Relaxed surfaces of Ba4Hf3O12 (C2/m)

Miller indices refer to the conventional cell with roughly a = 32.5 Å, b = 4.2 Å, c = 4.2 Å, beta = 92.9°. A slab's termination, or an adsorbate's site, needn't be the most stable one. Unless it was free, the lattice is the bulk crystal's, which may come from another functional.

A (021) slab (24 Ba, 18 Hf and 72 O atoms), relaxed in r2SCAN+rVV10 with the first 43 atoms held:
114
Lattice="9.2804 0 0 3.6752 16.4286 0 0 0 26.5202" pbc="T T F"
O 8.102 7.548 11.187
O 2.788 4.271 11.621
Hf 7.436 4.305 11.617
O 7.283 6.422 11.631
O 2.796 0.164 11.738
Hf 7.436 0.164 11.738
O 7.438 2.248 11.676
O 11.265 10.336 11.846
O 11.11 14.509 11.801
O 6.48 12.486 11.855
Hf 11.112 12.452 11.86
O 10.446 9.209 12.29
O 5.574 4.419 12.547
Ba 10.23 6.609 12.475
Ba 0.941 2.294 12.606
O 5.582 0.192 12.667
Ba 4.619 14.518 12.729
O 9.266 12.393 12.788
Ba 4.61 10.203 12.86
O 4.394 7.603 13.045
O 3.73 2.303 13.534
O 8.36 4.326 13.48
Hf 3.728 4.36 13.475
O 3.575 6.476 13.489
Hf 3.728 0.219 13.597
O 8.369 0.219 13.597
O 7.557 10.39 13.704
Hf 7.404 12.507 13.718
O 12.052 12.541 13.714
O 7.402 14.563 13.659
O 6.738 9.264 14.148
Ba 6.522 6.663 14.333
O 1.866 4.474 14.405
O 1.874 0.246 14.526
Ba 6.513 2.348 14.465
O 5.558 12.448 14.646
Ba 10.191 14.573 14.587
Ba 10.183 10.258 14.718
O 9.966 7.657 14.904
O 4.652 4.381 15.338
Hf 9.3 4.415 15.333
O 9.147 6.531 15.348
O 9.302 2.358 15.393
O 6.376 5.351 7.247
O 10.169 11.137 7.237
O 5.868 1.923 7.616
O 9.481 14.5 7.755
Hf 5.495 3.923 8.053
O 9.915 4.319 8.14
Hf 5.451 0.028 8.196
O 0.583 0.055 8.223
O 9.346 10.418 8.274
Hf 9.136 12.531 8.306
O 4.261 12.195 8.404
Ba 8.418 6.233 8.6
Ba 8.565 2.163 8.704
Ba 12.231 14.378 8.813
O 3.754 4.323 8.867
O 3.762 0.082 9.049
Ba 2.716 10.229 9.023
O 10.845 7.539 9.249
O 7.401 12.412 9.154
O 6.489 4.097 9.739
Hf 1.835 4.21 9.656
Hf 1.755 0.088 9.772
O 6.535 0.086 9.78
O 1.801 2.204 9.894
Hf 5.459 12.392 9.911
O 10.223 12.556 9.912
O 2.049 6.455 9.987
O 5.423 14.441 10.033
O 4.82 9.101 10.28
O 5.727 10.214 10.355
Ba 4.648 6.5 10.664
O 9.278 4.461 10.771
O 9.298 0.163 10.914
Ba 4.501 2.207 10.878
Ba 8.317 10.158 10.986
Ba 8.157 14.479 10.997
O 3.682 12.268 11.053
O 4.78 0.273 15.403
Hf 0.069 0.28 15.459
O 3.5 10.39 15.517
O 8.432 12.601 15.514
O 3.704 14.618 15.532
Hf 3.707 12.574 15.608
O 4.053 9.208 16.199
O 7.454 4.521 16.292
Ba 2.878 6.537 16.437
O 7.482 0.29 16.481
Ba 6.342 10.539 16.622
O 11.163 12.677 16.63
Ba 2.701 2.464 16.784
O 6.504 7.613 16.898
Ba 6.355 14.695 16.938
Hf 5.514 4.417 17.093
Hf 5.473 0.347 17.217
O 10.048 4.377 17.214
O 8.684 9.67 17.197
O 5.628 6.567 17.254
Hf 9.137 12.707 17.317
O 0.752 0.322 17.378
O 5.879 2.407 17.391
O 9.7 10.658 17.448
O 4.495 12.603 17.429
O 9.481 14.736 17.572
Ba 8.517 2.461 17.936
Ba 8.904 7.089 17.895
O 3.859 4.536 18.013
O 3.757 0.395 18.053
Ba 12.143 14.685 18.052
O 1.837 7.978 18.183
Ba 2.785 10.127 18.213
O 7.467 12.534 18.185

A (112) slab (24 Ba, 18 Hf and 72 O atoms), relaxed in r2SCAN+rVV10 with the first 43 atoms held:
114
Lattice="9.2956 0 0 1.3794 16.5303 0 0 0 26.7449" pbc="T T F"
Ba 6.488 1.132 11.469
O 1.436 9.233 11.588
O 1.837 3.125 11.693
O 6.011 11.265 11.676
Hf 1.36 11.351 11.678
O 4.034 6.421 11.817
O 1.358 13.396 11.911
Ba 6.492 5.42 11.973
Hf 1.359 15.467 12.152
O 6.007 15.467 12.152
Ba 4.142 8.984 12.331
O 9.276 1.008 12.393
O 6.6 7.983 12.486
O 4.623 3.139 12.628
Hf 9.275 3.052 12.626
O 8.798 11.278 12.611
O 9.199 5.171 12.716
Ba 4.147 13.271 12.834
O 8.794 15.361 13.074
Ba 2.766 0.919 13.313
O 7.009 9.02 13.432
O 7.41 2.913 13.536
O 2.289 11.052 13.52
Hf 6.933 11.139 13.522
O 9.608 6.208 13.661
Ba 2.77 5.207 13.816
O 6.932 13.183 13.755
O 2.285 15.254 13.996
Hf 6.933 15.254 13.996
O 5.554 0.795 14.237
Ba 9.716 8.771 14.175
O 2.878 7.77 14.33
Hf 5.553 2.839 14.47
O 0.901 2.926 14.472
O 5.076 11.065 14.455
O 5.476 4.958 14.56
Ba 9.72 13.059 14.678
O 5.071 15.148 14.918
Ba 8.339 0.707 15.157
O 3.287 8.807 15.275
O 3.688 2.7 15.38
O 7.862 10.84 15.363
Hf 3.211 10.926 15.366
O 9.452 10.841 7.06
O 9.101 14.107 7.868
O 9.126 4.012 8.237
O 3.826 11.784 8.186
Hf 8.665 12.111 8.155
Ba 4.521 5.462 8.322
Ba 2.165 9.909 8.341
O 7.668 1.361 8.52
O 4.683 8.655 8.528
Hf 8.669 15.913 8.655
O 3.784 15.954 8.667
O 3.627 7.779 8.87
O 6.943 11.606 8.943
Hf 7.537 3.378 9.043
Ba 2.463 13.814 9.024
Ba 1.228 1.659 9.128
O 2.805 3.787 9.064
O 6.904 5.503 9.341
O 6.964 15.76 9.456
O 5.552 3.362 9.743
O 7.769 6.595 9.711
O 5.094 9.367 9.714
Hf 5.002 11.648 9.706
O 9.735 11.664 9.768
Ba 0.954 5.544 10.052
O 5.044 13.609 10.172
Hf 4.962 15.717 10.206
O 9.702 15.652 10.253
O 0.961 8.446 10.448
Ba 7.724 9.243 10.445
O 3.676 1.205 10.633
Hf 3.726 3.198 10.734
O 8.279 3.302 10.832
O 3.219 11.392 10.835
O 3.641 5.431 10.854
Ba 7.706 13.505 11.132
O 3.232 15.508 11.347
O 3.105 12.981 15.575
Ba 8.532 5.053 15.742
O 5.961 5.704 15.705
Hf 3.215 15.027 15.828
O 7.994 15.108 15.806
O 1.684 0.583 16.038
Hf 1.924 2.616 16.378
O 6.466 2.573 16.351
O 8.351 7.644 16.393
O 1.388 10.847 16.421
O 2.201 4.75 16.482
Ba 5.865 8.597 16.499
O 9.258 8.661 16.831
O 1.381 14.928 16.912
O 1.418 5.819 17.002
Ba 5.89 12.687 16.985
Ba 4.522 0.262 17.12
Hf 8.685 10.732 17.101
O 3.986 10.801 17.228
O 9.316 2.712 17.331
O 8.975 12.748 17.569
Hf 8.661 14.804 17.615
Ba 2.418 8.174 17.735
O 3.966 14.837 17.71
Ba 4.644 4.612 17.856
O 4.444 7.06 17.945
Hf 7.502 2.296 17.992
O 2.811 2.06 18.07
O 7.074 10.44 18.051
Ba 2.375 12.638 18.113
O 7.624 0.292 18.228
O 6.916 14.728 18.373
Ba 1.142 0.245 18.664
O 6.625 3.475 19.135

A (110) slab (24 Ba, 18 Hf and 72 O atoms), relaxed in r2SCAN+rVV10 with the first 40 atoms held:
114
Lattice="8.2962 0 0 -1.0796 16.5526 0 0 0 28.1792" pbc="T T F"
O 3.069 15.769 12.026
O 7.217 15.769 12.026
Ba 2.072 1.302 12.291
Ba 6.22 1.302 12.291
O -0.009 3.292 12.543
O 4.139 3.292 12.543
Ba 2.082 5.585 12.833
Ba 6.23 5.585 12.833
O 2.324 8.169 13.16
O 6.472 8.169 13.16
O 3.24 9.299 13.303
O 7.389 9.299 13.303
O 1.004 11.312 13.558
O 5.152 11.312 13.558
Hf 3.069 11.397 13.569
Hf 7.217 11.397 13.569
O 3.066 13.439 13.828
O 7.215 13.439 13.828
O 0.994 15.507 14.09
Hf 3.069 15.507 14.09
O 5.143 15.507 14.09
Hf 7.217 15.507 14.09
O 0.002 1.023 14.352
O 4.15 1.023 14.352
Hf -0.001 3.065 14.61
Hf 4.147 3.065 14.61
O 2.065 3.15 14.621
O 6.213 3.15 14.621
O -0.172 5.163 14.876
O 3.976 5.163 14.876
O 0.744 6.293 15.019
O 4.892 6.293 15.019
Ba 0.987 8.877 15.346
Ba 5.135 8.877 15.346
O 3.078 11.17 15.637
O 7.226 11.17 15.637
Ba 0.996 13.16 15.889
Ba 5.144 13.16 15.889
O 3.069 15.246 16.153
O 7.217 15.246 16.153
O 0.025 0.272 7.98
Ba 1.935 1.895 8.288
Ba 6.414 1.941 8.287
O 0.01 3.833 8.487
O 4.364 4.156 8.518
Ba 6.838 6.05 8.844
Ba 2.792 6.157 8.845
O 3.018 9.985 9.278
O 7.131 9.954 9.271
O 7.056 8.528 9.384
O 2.914 8.569 9.382
O 0.96 11.989 9.439
O 5.107 12.01 9.436
Hf 3.038 11.967 9.582
Hf 7.184 11.958 9.56
O 3.046 14.012 9.731
O 7.206 13.979 9.754
Hf 7.224 16.011 9.775
O 4.184 1.55 9.931
O 1.052 16.207 9.915
O 5.112 16.199 9.921
Hf 3.078 15.961 10.091
O 0.052 1.566 10.343
Hf 4.252 3.558 10.432
O 0.863 6.565 10.368
Hf 0.099 3.562 10.523
O 2.154 3.646 10.467
O 5.008 6.611 10.455
O 6.293 3.625 10.555
Ba 0.871 9.271 11.005
Ba 5.045 9.298 11.032
O -0.078 5.688 11.062
O 4.086 5.661 11.077
O 7.203 11.742 11.506
O 3.062 11.765 11.514
Ba 0.924 13.726 11.718
Ba 5.198 13.728 11.722
Ba 2.144 0.736 16.461
Ba 6.167 0.734 16.457
O 0.006 2.697 16.665
O 4.162 2.72 16.673
Ba 6.32 5.165 17.148
O 3.147 8.774 17.117
O 7.279 8.801 17.102
Ba 2.197 5.191 17.174
O 5.071 10.838 17.625
O 6.356 7.851 17.724
O 0.915 10.816 17.712
Hf 2.969 10.9 17.656
Hf 7.113 10.904 17.747
O 2.205 7.897 17.811
O 3.016 12.896 17.836
Hf 7.207 15.054 18.088
O 7.181 12.912 18.248
O 0.937 14.808 18.265
O 5.173 14.816 18.258
O 0.023 0.45 18.448
O 4.159 0.483 18.425
Hf 3.061 15.004 18.404
Hf 0.03 2.495 18.597
Hf 4.181 2.504 18.62
O 2.109 2.473 18.74
O 6.258 2.452 18.743
O 0.155 5.893 18.797
O 4.309 5.934 18.796
O 0.05 4.477 18.902
O 4.234 4.508 18.908
Ba 0.277 8.305 19.334
Ba 4.527 8.413 19.335
O 7.001 10.306 19.661
O 3.059 10.629 19.692
Ba 4.951 12.522 19.893
Ba 1.133 12.567 19.891
O 3.044 14.19 20.199

A (31-2) slab (24 Ba, 18 Hf and 72 O atoms), relaxed in r2SCAN+rVV10 with the first 43 atoms held:
114
Lattice="9.2956 0 0 3.2304 16.5218 0 0 0 27.7664" pbc="T T F"
Ba 2.786 2.192 11.805
O 7.434 0.102 12.038
O 3.307 10.319 11.957
O 5.497 6.407 12.119
Ba 6.018 14.534 12.271
Hf 5.573 4.322 12.504
O 0.921 4.406 12.487
O 10.669 12.541 12.499
O 5.574 2.277 12.733
Ba 6.014 10.242 12.738
O 5.905 7.629 12.809
O 0.926 0.204 12.961
Hf 5.573 0.204 12.961
O 8.472 9.301 13.113
Ba 8.363 6.688 13.184
O 8.803 14.653 13.188
O 3.708 4.389 13.423
O 4.16 12.524 13.434
Hf 8.804 12.608 13.417
Ba 8.359 2.396 13.65
O 8.88 10.523 13.802
O 3.712 0.306 13.883
O 1.774 6.611 13.964
Ba 11.591 14.738 14.116
Hf 1.851 4.526 14.349
O 6.495 4.611 14.332
O 6.947 12.745 14.343
O 1.852 2.481 14.578
Ba 2.291 10.446 14.583
O 2.183 7.834 14.654
Hf 1.851 0.408 14.806
O 6.499 0.408 14.806
Ba 4.641 6.892 15.029
O 4.749 9.505 14.957
O 5.081 14.858 15.033
O 9.281 4.593 15.268
O 9.733 12.728 15.279
Hf 5.082 12.813 15.262
Ba 4.637 2.601 15.495
O 5.158 10.727 15.647
O 9.285 0.511 15.728
O 7.348 6.816 15.809
Ba 7.869 14.942 15.961
O 4.808 5.107 7.893
O 5.575 12.115 8.112
O 8.694 16.275 8.472
O 3.9 6.084 8.609
Ba 4.141 14.148 8.646
Ba 4.229 10.231 8.938
O 8.705 12 9.045
O 3.737 2.037 9.065
Hf 3.533 3.999 9.057
O 6.503 8.925 9.337
O 11.587 16.125 9.34
Hf 7.018 16.391 9.386
Ba 6.408 6.505 9.546
O 1.663 4.329 9.648
Hf 6.862 12.275 9.587
O 6.824 14.359 9.59
Ba 6.663 1.552 9.658
O 2.548 12.264 9.657
Ba 9.757 14.174 9.926
O 5.074 16.471 10.147
O 6.59 10.124 10.173
O 8.784 6.204 10.594
Ba 9.504 10.227 10.632
O 4.433 4.275 10.745
Hf 9.314 4.138 10.794
O 9.668 7.357 10.817
O 9.246 2.156 10.926
O 5.144 12.366 10.875
Hf 3.226 16.498 11.007
O 2.815 9.241 11.063
O 4.574 0.143 11.159
O 7.308 4.2 11.323
Ba 2.782 6.684 11.368
Hf 3.219 12.45 11.501
O 3.315 14.488 11.465
O 7.838 12.246 11.709
O 2.778 4.715 16.17
Hf 7.397 4.693 16.199
Ba 7.874 10.517 16.259
O 7.39 2.643 16.411
O 3.264 12.879 16.418
Hf 7.504 0.607 16.722
O 7.878 7.923 16.655
O 2.737 0.51 16.806
O 10.746 14.989 16.934
O 5.501 4.594 17.016
Hf 10.573 12.966 17.043
Ba 10.4 6.734 17.119
O 10.675 10.769 17.204
O 5.947 13.217 17.165
Ba 0.855 2.988 17.471
O 5.552 0.619 17.646
O 3.947 6.869 17.605
Ba 3.998 15.268 17.739
O 8.7 13.157 17.948
O 8.138 4.98 18.038
Ba 4.086 10.638 18.161
Hf 3.74 4.777 18.283
O 4 8.158 18.301
Hf 3.813 0.67 18.396
O 8.55 0.94 18.376
O 10.958 11.487 18.485
O 3.671 2.619 18.595
Ba 6.343 6.949 18.701
O 1.888 5.011 18.778
Hf 6.949 13.268 18.792
O 6.699 11.168 18.993
Ba 6.658 3.129 19.116
O 6.609 15.297 19.114
O 5.077 5.028 19.702
O 5.766 11.969 19.873

A (62-1) slab (24 Ba, 18 Hf and 72 O atoms), relaxed in r2SCAN+rVV10 with the first 47 atoms held:
114
Lattice="9.2804 0 0 -3.7613 17.1932 0 0 0 28.5332" pbc="T T F"
O 5.574 1.441 12.22
Hf -1.897 12.135 12.151
O 2.751 12.169 12.158
Ba 0.882 9.684 12.368
O -0.043 16.367 12.491
Ba 2.793 5.857 12.614
O 0.924 3.372 12.824
Hf 5.572 3.406 12.831
O -1.899 14.1 12.762
O 5.538 11.779 13.01
Ba 8.357 1.182 13.115
O 3.829 9.587 13.227
O 3.01 8.377 13.282
Hf -1.897 16.092 13.379
O 2.743 16.092 13.379
O 5.419 5.403 13.531
O 6.238 6.613 13.476
Ba 0.891 13.808 13.643
O 3.71 3.212 13.748
O -0.957 11.618 13.933
Hf 3.676 11.584 13.927
O 1.866 0.89 13.996
Ba 6.454 9.133 14.144
O 5.529 15.816 14.267
Ba -0.915 5.307 14.389
O 3.673 13.549 14.538
O 6.496 2.821 14.6
Hf 1.864 2.855 14.606
O 1.829 11.228 14.785
Ba 4.649 0.631 14.89
O 0.121 9.036 15.003
O -0.698 7.827 15.057
O -0.965 15.541 15.154
Hf 3.675 15.541 15.154
O 1.71 4.852 15.306
O 2.53 6.062 15.251
Ba -2.818 13.257 15.419
O 0.002 2.661 15.523
Hf -0.032 11.033 15.703
O 4.615 11.067 15.709
O 7.438 0.339 15.771
Ba 2.746 8.582 15.919
O 1.821 15.266 16.042
Ba 4.657 4.756 16.165
O -0.035 12.998 16.313
O 2.788 2.271 16.376
Hf 7.436 2.304 16.382
O 6.481 12.216 7.417
O -1.784 13.193 7.963
O 1.399 11.531 8.766
Hf 5.567 13.323 8.893
O 1.716 0.385 9.033
Ba -1.031 10.815 9.003
Ba -0.729 15.574 9.26
O 5.698 15.188 9.39
O 3.76 12.807 9.548
O 7.943 4.553 9.599
Ba 6.521 2.443 9.654
O 4.647 0.236 9.834
O 1.759 10.567 9.846
Hf 0.087 0.066 10.014
O 6.343 12.301 10.365
Hf 1.842 12.709 10.434
O -0.195 2.011 10.517
O 1.837 4.446 10.471
O 6.738 9.172 10.597
Ba 4.458 10.418 10.715
O 3.655 16.918 10.696
Ba 2.845 2.129 10.892
Ba 6.66 6.177 10.867
O 1.698 14.634 10.86
O 4.945 3.973 11.021
Hf 0.026 4.069 10.979
O -0.072 12.31 11.155
Hf 1.729 16.727 11.434
O -1.786 9.992 11.581
O -2.941 16.701 11.726
O 0.57 7.254 11.896
Ba 4.496 14.558 11.902
O -0.195 6.009 12.02
O 7.491 3.856 12.295
Ba 1.046 0.006 16.447
O -1.957 10.832 16.44
O 5.516 8.512 16.497
O 5.353 7.123 16.957
Hf 0.074 14.891 17.027
O 4.597 15.035 17.047
O 7.489 4.299 17.2
Ba 2.641 12.318 17.36
O 5.653 2.004 17.503
O 0.663 10.495 17.506
Ba -1.441 8.026 17.608
Hf 5.423 10.421 17.608
O 0.07 16.992 17.616
Ba 0.984 3.929 17.834
O -1.894 14.73 17.856
O 8.413 1.593 18.144
Hf 3.654 1.723 18.095
O 3.619 10.096 18.115
O 8.054 5.223 18.206
O 5.478 12.525 18.376
Ba 2.612 16.508 18.391
O 3.751 3.842 18.65
O 1.164 14.381 18.58
Hf 5.647 14.475 18.558
Ba -0.954 11.745 18.868
O 1.778 1.448 18.971
O 6.762 9.814 18.959
Ba 6.559 3.552 19.63
Hf 0.021 0.948 19.729
O 5.202 16.14 19.67
O 4.063 2.911 19.776
O -0.483 2.601 20.844
O 7.711 1.549 20.94

A (20-1) slab (24 Ba, 18 Hf and 72 O atoms), relaxed in r2SCAN+rVV10 with the first 40 atoms held:
114
Lattice="8.3187 0 0 2.0797 16.7057 0 0 0 28.0325" pbc="T T F"
O 2.08 15.563 11.978
O 6.239 15.563 11.978
Ba 2.08 0.924 12.365
Ba 6.239 0.924 12.365
O 2.08 9.062 12.698
O 6.239 9.062 12.698
O 4.159 3.012 12.763
O 8.319 3.012 12.763
Ba 2.08 5.169 13.149
Ba 6.239 5.169 13.149
Hf 2.08 11.11 13.255
O 4.159 11.145 13.253
Hf 6.239 11.11 13.255
O 8.319 11.145 13.253
O 2.08 7.774 13.389
O 6.239 7.774 13.389
O 2.08 13.132 13.635
O 6.239 13.132 13.635
Hf 2.08 15.182 14.016
O 4.159 15.182 14.016
Hf 6.239 15.182 14.016
O 8.319 15.182 14.016
O 4.159 0.526 14.397
O 8.319 0.526 14.397
O 4.159 5.884 14.643
O 8.319 5.884 14.643
O 2.08 2.513 14.78
Hf 4.159 2.548 14.778
O 6.239 2.513 14.78
Hf 8.319 2.548 14.778
Ba 4.159 8.489 14.884
Ba 8.319 8.489 14.884
O 4.159 4.596 15.335
O 8.319 4.596 15.335
O 2.08 10.646 15.269
O 6.239 10.646 15.269
Ba 4.159 12.734 15.667
Ba 8.319 12.734 15.667
O 2.08 14.801 16.055
O 6.239 14.801 16.055
O 0.013 0.108 8.028
Ba 1.919 1.711 8.418
Ba 6.405 1.726 8.421
O 8.3 3.625 8.697
O 4.282 3.912 8.727
O 2.12 9.815 8.947
O 6.279 9.802 8.949
Ba 6.562 5.778 9.068
Ba 2.491 5.854 9.068
O 2.171 8.385 9.097
O 6.306 8.369 9.114
O 4.188 11.857 9.159
O 8.341 11.855 9.16
Hf 2.102 11.833 9.287
Hf 6.263 11.816 9.306
O 2.098 13.844 9.62
O 6.26 13.857 9.636
Hf 2.086 15.891 9.766
O 4.216 16.058 9.886
O 8.279 16.066 9.89
O 4.16 1.27 10.08
Hf 6.246 15.82 10.058
O 8.765 6.455 10.436
O 8.341 1.282 10.467
O 4.601 6.497 10.515
Hf 4.206 3.292 10.624
Ba 8.382 9.15 10.646
O 2.101 3.342 10.683
O 6.253 3.299 10.743
Hf 8.36 3.292 10.713
Ba 4.224 9.184 10.666
O 8.114 5.399 11.222
O 2.091 11.505 11.214
O 6.245 11.491 11.218
O 4.005 5.375 11.251
Ba 4.111 13.508 11.559
Ba 8.386 13.507 11.559
Ba 2.128 0.15 16.474
Ba 6.171 0.151 16.474
O 4.148 2.153 16.818
O 8.313 2.167 16.814
O 2.234 8.283 16.781
O 6.444 8.259 16.811
O 4.138 10.316 17.35
Hf 6.198 10.366 17.32
O 8.305 10.359 17.29
Ba 2.015 4.474 17.367
Ba 6.175 4.508 17.386
Hf 2.033 10.366 17.409
O 1.638 7.161 17.517
O 5.793 7.203 17.596
O 6.217 12.376 17.565
O 2.079 12.388 17.952
Hf 2.072 14.544 17.975
O 4.103 14.306 18.147
O 8.358 14.297 18.143
Hf 6.233 14.472 18.266
O 2.058 16.507 18.397
O 6.221 16.519 18.412
Hf 4.137 1.825 18.745
Hf 8.295 1.842 18.726
O 2.051 1.801 18.873
O 6.217 1.803 18.873
O 4.068 5.273 18.935
O 8.252 5.289 18.919
Ba 3.748 7.804 18.965
Ba 7.995 7.88 18.965
O 4.12 3.843 19.086
O 8.279 3.856 19.083
O 1.957 9.746 19.305
O 6.258 10.033 19.336
Ba 4.32 11.947 19.614
Ba 8.153 11.932 19.611
O 6.226 13.55 20.004
